Relaxed structures: I-43m Ca4Al6O13(100) on Pm-3m SrTiO3(100)

1 cell of Ca4Al6O13(100) on 5 of SrTiO3(100), with [001] along [012]; the film is strained by −0.7% and −0.7% in the plane and +0.8% along its normal. The learned potential PET-MAD placed the film on the substrate, for up to three pairs of terminations. DFT then relaxed up to 6 Å on each side of the interface, with the rest of the substrate held and the rest of the film rigid, and the same atoms of each slab alone.

The interface (30 Al, 20 Ca, 140 O, 25 Sr and 25 Ti atoms), relaxed in r2SCAN+rVV10:
240
Lattice="3.902 7.804 0 -7.804 3.902 0 0 0 53.76" pbc="T T F"
O -1.954 1.948 6.566
O -5.856 5.85 6.566
O -1.954 5.85 6.566
O 1.948 5.85 6.566
O -1.954 9.752 6.566
Sr -7.8 3.904 6.775
Sr -3.898 3.904 6.775
Sr 0.004 3.904 6.775
Sr -3.898 7.806 6.775
Sr 0.004 7.806 6.775
O -0.001 1.949 8.512
Ti -1.95 1.952 8.467
O -5.854 3.9 8.511
O -1.952 3.9 8.511
O 1.95 3.9 8.511
Ti -5.852 5.854 8.467
O -3.903 5.851 8.512
Ti -1.95 5.854 8.467
O -0.001 5.851 8.512
Ti 1.952 5.854 8.467
O -1.952 7.802 8.511
O 1.95 7.802 8.511
O -3.903 9.753 8.512
Ti -1.95 9.756 8.467
O -0.001 9.753 8.512
O -1.952 1.949 10.478
Sr -7.802 3.903 10.52
Sr -3.9 3.903 10.52
Sr 0.002 3.903 10.52
O -5.854 5.851 10.478
O -1.952 5.851 10.478
O 1.95 5.851 10.478
Sr -3.9 7.805 10.52
Sr 0.002 7.805 10.52
O -1.952 9.753 10.478
O -3.902 1.951 12.413
Ti -1.951 1.951 12.413
O 0 1.951 12.413
O -5.853 3.902 12.413
O -1.951 3.902 12.413
O 1.951 3.902 12.413
Ti -5.853 5.853 12.413
O -3.902 5.853 12.413
Ti -1.951 5.853 12.413
O 0 5.853 12.413
Ti 1.951 5.853 12.413
O -1.951 7.804 12.413
O 1.951 7.804 12.413
O -3.902 9.755 12.413
Ti -1.951 9.755 12.413
Sr 0 0 14.364
O -1.951 1.951 14.364
Sr -3.902 3.902 14.364
Sr 0 3.902 14.364
O -5.853 5.853 14.364
O -1.951 5.853 14.364
O 1.951 5.853 14.364
Sr -3.902 7.804 14.364
Sr 0 7.804 14.364
O -1.951 9.755 14.364
O -3.902 1.951 16.315
Ti -1.951 1.951 16.315
O 0 1.951 16.315
O -5.853 3.902 16.315
O -1.951 3.902 16.315
O 1.951 3.902 16.315
Ti -5.853 5.853 16.315
O -3.902 5.853 16.315
Ti -1.951 5.853 16.315
O 0 5.853 16.315
Ti 1.951 5.853 16.315
O -1.951 7.804 16.315
O 1.951 7.804 16.315
O -3.902 9.755 16.315
Ti -1.951 9.755 16.315
Sr 0 0 18.266
O -1.951 1.951 18.266
Sr -3.902 3.902 18.266
Sr 0 3.902 18.266
O -5.853 5.853 18.266
O -1.951 5.853 18.266
O 1.951 5.853 18.266
Sr -3.902 7.804 18.266
Sr 0 7.804 18.266
O -1.951 9.755 18.266
O 1.94 3.916 20.112
Ti -1.964 1.927 20.201
O 0.001 1.937 20.236
O -3.915 1.957 20.187
O -1.928 3.932 20.227
Ti -5.861 5.842 20.241
Ti 1.928 5.799 20.155
O -3.872 5.851 20.163
Ti -1.988 5.856 20.214
O 0.012 5.867 20.237
O -1.937 7.797 20.172
O -3.903 9.757 20.208
O -5.843 3.888 20.301
O 1.943 7.807 20.258
Ti -1.951 9.722 20.254
O -2.041 2.062 22.111
O -5.695 6.02 22.078
Sr -3.9 11.594 22.106
Sr -3.888 3.91 22.207
Sr -0.09 3.895 22.151
O 1.985 5.707 22.155
Sr -3.906 7.79 22.238
Sr -0.053 7.792 22.156
O -1.975 9.553 22.243
O -1.969 5.988 22.273
O 0.065 1.917 23.63
O -5.858 3.94 23.7
Ti -1.944 1.716 23.97
Ti 1.779 5.692 23.951
Ti -5.964 5.793 24.029
O -3.872 5.849 24.041
O -0.008 6 24.025
O 2.015 7.711 23.959
O 0.068 9.641 24.135
O 1.931 3.867 24.152
O -1.809 3.991 24.342
Ti -2.088 5.903 24.253
O -3.941 9.866 24.309
Ti -1.996 9.917 24.265
O -2.159 7.976 24.855
O -1.288 1.735 25.733
Al -1.182 3.489 25.941
O -5.547 2.806 25.985
Ca 3.36 7.426 25.981
O -6.15 5.521 26.054
O -2.315 6.023 26.37
O 0.248 4.287 26.479
Al -2.921 7.712 26.517
Ca 0.236 9.274 26.472
Al 1.566 3.224 26.912
O -2.507 3.335 27.102
Al -5.627 4.177 27.134
O -4.594 7.751 27.12
O 1.534 7.644 27.378
Al -2.781 4.938 27.642
O -1.941 8.423 27.849
O -4.422 4.871 28.228
O -2.939 11.186 28.154
O 0.76 2.678 28.445
Ca -0.188 6.759 28.416
Ca -0.836 0.947 28.579
O -1.628 5.097 28.939
Al -2.446 9.678 29.081
Al -0.405 3.81 29.247
Ca -4.973 7.334 29.777
O -1.59 2.779 30.033
O 0.861 4.608 30.122
O -0.988 9.804 30.143
Ca -3.645 3.909 30.226
O -3.797 9.335 30.172
O -0.727 0.37 30.631
O -0.118 7.108 30.632
Al -1.377 1.786 31.427
O -4.323 5.69 31.427
Al 0.534 5.693 31.428
Al -0.419 8.636 31.424
Al -4.327 10.547 31.423
O -2.905 1.484 32.22
O 2.063 5.992 32.22
O -0.235 2.308 32.647
O -0.608 5.169 32.648
O -1.605 8.351 32.678
O -3.138 10.831 32.674
Ca -6.1 5.068 32.799
Ca -2.546 6.31 32.799
Al -0.422 3.738 33.639
Al -2.373 9.592 33.638
Ca -2.996 1.614 34.479
Ca 2.149 5.862 34.479
O -5.036 2.556 34.6
O -1.854 3.552 34.628
O 1.008 3.924 34.63
O -3.612 8.826 34.6
O -5.971 5.157 35.057
O -2.678 6.223 35.057
Al -2.376 4.694 35.849
Al -6.272 6.685 35.85
Al -5.319 3.742 35.854
Al -3.329 7.638 35.852
O 1.53 7.641 35.852
O -3.79 4.041 36.646
O -4.856 7.337 36.645
O 0.346 2.498 37.104
O -1.187 4.978 37.099
O -2.186 8.162 37.072
O -2.558 11.022 37.073
Ca -0.595 0.457 37.225
Ca -0.247 7.019 37.224
Al -0.422 3.739 38.064
Al -2.373 9.591 38.064
Ca -3.704 3.911 38.905
Ca -4.947 7.467 38.904
O -1.661 2.973 39.026
O 0.817 4.507 39.026
O -3.805 9.405 39.054
O -0.943 9.777 39.056
O -0.727 0.37 39.483
O -0.118 7.108 39.483
Al -1.377 1.786 40.278
O -4.323 5.69 40.278
Al 0.534 5.693 40.28
Al -0.419 8.636 40.276
Al -4.327 10.547 40.275
O -2.905 1.484 41.071
O 2.063 5.992 41.072
O -0.256 2.331 41.512
O -0.568 5.187 41.535
O -1.658 8.307 41.482
O -3.082 10.84 41.464
Ca -6.132 5.087 41.68
Ca -2.518 6.249 41.693
Al -2.377 9.58 42.434
Al -0.422 3.749 42.529
Ca -2.919 1.676 43.33
Ca 2.031 5.878 43.313
O -3.65 8.874 43.421
O -1.17 10.303 43.449
O -1.879 3.692 43.49
O 0.963 3.877 43.575
O -5.967 5.176 43.947
O -2.615 6.321 44.058
O 1.969 7.784 44.356
Al -3.603 7.612 44.553
Al -5.416 3.69 44.689
Al -2.378 4.748 44.813
Al -6.316 6.67 44.833
O -3.833 3.981 45.4
O -4.927 7.453 45.563
Ca 3.3 8.008 46.022
O 0.328 2.304 46.059
O -2.387 10.876 46.089
O -1.348 4.704 46.216
Al -1.046 3.107 46.661
Ca -4.244 2.799 47.126
O -2.172 1.965 47.237

The strained slab of I-43m Ca4Al6O13(100) alone (30 Al, 20 Ca and 65 O atoms), relaxed in r2SCAN+rVV10:
115
Lattice="3.902 7.804 0 -7.804 3.902 0 0 0 35.84" pbc="T T F"
O -1.222 1.396 6.597
Al -0.522 2.906 6.983
O 1.038 3.461 7.293
O -1.848 3.766 7.611
Ca 3.325 7.378 7.585
Ca -3.038 1.822 7.965
O -2.399 6.55 8.243
O -2.679 9.766 8.276
O -6.541 4.841 8.388
Al -2.502 4.89 8.771
Al -6.171 6.616 8.754
Al -3.05 8.01 8.938
Al -5.731 3.438 9.039
O -3.968 3.761 9.156
O 1.694 7.935 9.153
O -4.718 7.445 9.405
O 0.484 2.788 10.116
O -1.573 4.928 10.306
Ca -0.251 6.927 10.375
O -2.091 8.232 10.406
Ca -0.461 0.764 10.533
O -6.329 3.401 10.675
Al -0.489 3.816 11.136
Al -2.333 9.626 11.43
Ca -4.991 7.469 11.825
Ca -3.7 3.943 11.857
O -1.619 2.85 12.064
O 0.766 4.595 12.075
O -3.818 9.316 12.281
O -0.861 9.85 12.317
O -0.111 7.09 12.643
O 3.182 8.156 12.643
Al -1.371 1.768 13.438
O -4.316 5.672 13.438
Al 0.541 5.675 13.44
Al -0.412 8.618 13.436
Al -4.32 10.529 13.435
O -2.898 1.466 14.231
O 2.07 5.974 14.232
O -0.228 2.291 14.658
O -0.601 5.151 14.659
O -1.598 8.333 14.69
O -3.131 10.813 14.685
Ca -6.093 5.05 14.81
Ca -2.539 6.292 14.811
Al -2.366 9.574 15.65
Al -0.415 3.72 15.65
Ca -2.989 1.596 16.49
Ca 2.156 5.844 16.491
O -5.029 2.538 16.612
O -1.847 3.534 16.64
O 1.015 3.906 16.642
O -3.606 8.808 16.612
O -5.964 5.139 17.069
O -2.671 6.205 17.069
Al -5.312 3.724 17.866
Al -2.369 4.676 17.861
Al -6.265 6.667 17.862
Al -3.322 7.621 17.864
O 1.537 7.623 17.864
O -3.784 4.023 18.658
O -4.849 7.319 18.657
O 0.353 2.48 19.116
O -1.18 4.96 19.111
O -2.179 8.144 19.084
O -2.552 11.004 19.085
Ca -0.588 0.439 19.237
Ca -0.24 7.001 19.236
Al -0.415 3.721 20.075
Al -2.366 9.573 20.076
Ca -3.697 3.893 20.917
Ca -4.94 7.449 20.916
O -1.655 2.955 21.038
O 0.824 4.489 21.038
O -3.798 9.387 21.066
O -0.936 9.759 21.068
O -0.111 7.09 21.495
O 3.182 8.156 21.494
Al -1.371 1.768 22.29
O -4.316 5.672 22.29
Al 0.541 5.675 22.291
Al -0.412 8.618 22.288
Al -4.32 10.529 22.287
O -2.898 1.466 23.083
O 2.07 5.974 23.083
O -0.249 2.313 23.524
O -0.562 5.169 23.547
O -1.651 8.289 23.494
O -3.075 10.822 23.476
Ca -6.126 5.069 23.692
Ca -2.511 6.231 23.704
Al -2.37 9.562 24.446
Al -0.415 3.731 24.541
Ca -2.912 1.658 25.342
Ca 2.038 5.86 25.325
O -3.643 8.856 25.433
O -1.873 3.674 25.502
O -1.163 10.285 25.461
O 0.969 3.859 25.587
O -5.961 5.158 25.959
O -2.608 6.303 26.07
O 1.976 7.766 26.368
Al -3.596 7.595 26.565
Al -5.409 3.672 26.701
Al -2.371 4.73 26.825
Al -6.309 6.652 26.845
O -3.826 3.963 27.412
O -4.92 7.435 27.575
Ca 3.306 7.99 28.034
O 0.335 2.286 28.071
O -2.38 10.858 28.101
O -1.341 4.686 28.228
Al -1.039 3.089 28.673
Ca -4.238 2.781 29.137
O -2.165 1.947 29.248

The interface (30 Al, 20 Ca, 140 O, 25 Sr and 25 Ti atoms), relaxed in r2SCAN+rVV10:
240
Lattice="3.902 7.804 0 -7.804 3.902 0 0 0 56" pbc="T T F"
O -3.856 1.98 7.208
O 0.046 1.979 7.208
O -5.815 3.937 7.202
O -1.913 3.937 7.202
O -3.856 5.881 7.208
O 0.046 5.881 7.208
O -5.815 7.839 7.202
O -1.913 7.839 7.202
O 1.989 7.839 7.202
O -3.856 9.783 7.208
Ti -2.012 1.904 7.296
Ti -5.914 5.806 7.296
Ti -2.012 5.806 7.296
Ti 1.89 5.806 7.296
Ti -2.012 9.708 7.296
Sr -3.937 3.886 9.036
Sr -0.035 3.886 9.036
Sr -3.937 7.787 9.036
Sr -0.035 7.787 9.036
Sr 3.867 7.787 9.036
O -1.932 1.957 9.137
O -5.834 5.859 9.137
O -1.932 5.859 9.137
O 1.97 5.859 9.137
O -1.932 9.761 9.137
Ti -1.994 1.948 11.104
O -3.88 1.952 11.087
O 0.022 1.952 11.087
O -5.825 3.902 11.088
O -1.923 3.902 11.088
Ti -5.896 5.85 11.104
Ti -1.994 5.85 11.104
Ti 1.908 5.85 11.104
O -3.88 5.854 11.087
O 0.022 5.854 11.087
O -5.825 7.804 11.088
O -1.923 7.804 11.088
O 1.979 7.804 11.088
O -3.88 9.756 11.087
Ti -1.994 9.752 11.104
Sr 0 0 13.026
O -1.951 1.951 13.026
Sr -3.902 3.902 13.026
Sr 0 3.902 13.026
O -5.853 5.853 13.026
O -1.951 5.853 13.026
O 1.951 5.853 13.026
Sr -3.902 7.804 13.026
Sr 0 7.804 13.026
O -1.951 9.755 13.026
O -3.902 1.951 14.977
Ti -1.951 1.951 14.977
O 0 1.951 14.977
O -5.853 3.902 14.977
O -1.951 3.902 14.977
O 1.951 3.902 14.977
Ti -5.853 5.853 14.977
O -3.902 5.853 14.977
Ti -1.951 5.853 14.977
O 0 5.853 14.977
Ti 1.951 5.853 14.977
O -1.951 7.804 14.977
O 1.951 7.804 14.977
O -3.902 9.755 14.977
Ti -1.951 9.755 14.977
Sr 0 0 16.928
O -1.951 1.951 16.928
Sr -3.902 3.902 16.928
Sr 0 3.902 16.928
O -5.853 5.853 16.928
O -1.951 5.853 16.928
O 1.951 5.853 16.928
Sr -3.902 7.804 16.928
Sr 0 7.804 16.928
O -1.951 9.755 16.928
O -3.902 1.951 18.879
Ti -1.951 1.951 18.879
O 0 1.951 18.879
O -5.853 3.902 18.879
O -1.951 3.902 18.879
O 1.951 3.902 18.879
Ti -5.853 5.853 18.879
O -3.902 5.853 18.879
Ti -1.951 5.853 18.879
O 0 5.853 18.879
Ti 1.951 5.853 18.879
O -1.951 7.804 18.879
O 1.951 7.804 18.879
O -3.902 9.755 18.879
Ti -1.951 9.755 18.879
O -1.966 1.994 20.817
Sr -3.878 3.889 20.804
Sr -0.014 3.924 20.804
O -1.959 5.834 20.814
O 1.947 5.802 20.81
O -5.839 5.897 20.844
Sr -3.891 7.824 20.798
Sr 0 7.78 20.795
Sr 3.873 7.776 20.76
O -1.935 9.754 20.829
O 1.969 7.806 22.62
O -5.816 3.9 22.747
O -0.003 5.839 22.749
Ti -5.84 5.863 22.742
O -3.905 9.696 22.747
Ti -1.947 1.924 22.808
O 0.023 1.966 22.757
O -1.967 3.881 22.833
Ti -1.951 5.82 22.838
O -3.907 5.881 22.787
O -1.935 7.807 22.77
Ti -1.943 9.732 22.799
O -0.001 9.735 22.845
O 1.94 3.909 22.921
Ti 1.902 5.872 22.856
Sr -3.846 11.628 24.308
Sr -3.895 7.776 24.588
Sr -0.186 7.843 24.629
O -1.891 1.795 24.715
Sr -3.814 3.897 24.699
Sr 0.014 3.915 24.74
O -1.925 5.884 24.69
O 1.896 6.116 24.737
O -5.807 5.8 24.757
O -2.039 9.726 24.783
Al -6.151 5.525 26.467
O -7.367 4.282 26.621
Ca 2.178 8.493 26.663
O 1.164 3.192 27.044
O -4.735 4.652 27.041
Ca -2.028 10.331 27.241
O 0.053 9.207 27.26
O -1.394 2.542 27.844
O -2.35 5.93 27.76
Al -3.75 5.099 28.415
Al 0.113 3.177 28.451
Al -2.939 2.156 28.589
Al -1.056 6.069 28.809
O -3.356 10.045 28.934
O -0.044 4.774 29.215
O -3.504 3.615 29.349
O -4.361 6.212 29.614
O 1.395 8.674 29.725
O 0.606 2.172 29.815
O -1.123 7.301 29.964
Ca 3.592 7.878 29.95
Ca -3.279 8.183 29.978
Al -5.699 6.103 30.715
Al 0.218 8.022 30.843
Ca -3.566 3.593 31.628
Ca 0.096 4.661 31.578
O -5.527 4.681 31.72
O -5.715 7.556 31.698
O 0.932 6.74 31.789
O -0.416 9.308 31.836
O 3.572 7.727 32.2
O -3.109 8.355 32.201
O -1.721 4.141 32.996
Al -6.611 4.154 32.996
Al 2.168 7.052 32.993
Al -4.632 8.028 32.997
Al -1.706 9.031 32.994
O 2.494 5.528 33.789
O -2.034 10.555 33.789
O -6.878 5.382 34.216
O -4.367 6.8 34.217
O -1.222 7.912 34.248
O 1.681 8.173 34.243
Ca -1.152 2.346 34.368
Ca -2.29 5.934 34.368
Al -5.622 6.09 35.208
Al 0.231 8.042 35.207
Ca 2.338 5.52 36.049
Ca -1.875 10.56 36.048
O 1.472 3.444 36.2
O -4.912 4.833 36.198
O 0.362 6.59 36.169
O 0.102 9.494 36.17
O -1.158 2.502 36.627
O -2.281 5.776 36.626
Al -2.681 2.175 37.423
Al 0.245 3.178 37.419
Al -3.685 5.101 37.418
Al -0.758 6.105 37.422
O -3.672 9.994 37.422
O -3.359 3.578 38.215
O -0.083 4.702 38.215
O -1.025 7.333 38.642
O 1.486 8.751 38.643
O 0.729 2.059 38.673
O -4.172 6.222 38.669
Ca 3.563 7.885 38.794
Ca -3.103 8.199 38.794
Al -5.622 6.091 39.633
Al 0.231 8.041 39.634
Ca -3.515 3.569 40.474
Ca 0.076 4.707 40.474
O -5.491 4.639 40.595
O 0.941 6.784 40.623
O -5.751 7.543 40.595
O -0.479 9.297 40.625
O 3.572 7.727 41.052
O -3.109 8.355 41.053
O -1.721 4.141 41.847
Al -6.611 4.154 41.848
Al 2.168 7.052 41.844
Al -4.632 8.028 41.849
Al -1.706 9.031 41.845
O 2.494 5.528 42.641
O -2.034 10.555 42.641
O 1.655 8.224 43.033
O -6.848 5.379 43.081
O -4.375 6.843 43.105
O -1.226 7.843 43.052
Ca -1.117 2.331 43.249
Ca -2.356 5.92 43.262
Al 0.224 8.032 44.004
Al -5.614 6.097 44.098
Ca 2.421 5.435 44.882
Ca -1.872 10.659 44.9
O 0.423 6.59 44.99
O 0.078 9.431 45.019
O 1.462 3.379 45.145
O -4.785 4.897 45.06
O -1.145 2.516 45.517
O -2.24 5.886 45.627
O -3.82 10.431 45.925
Al -0.614 5.87 46.123
Al -2.665 2.066 46.259
Al 0.26 3.134 46.402
Al -3.641 5.132 46.383
O -3.382 3.507 46.97
O 0.052 4.715 47.133
O 0.584 1.928 47.629
Ca 3.365 7.727 47.592
O 1.267 8.801 47.658
O -4.295 5.929 47.786
Al -5.753 5.212 48.23
Ca -4.08 2.469 48.695
O -5.991 3.626 48.806
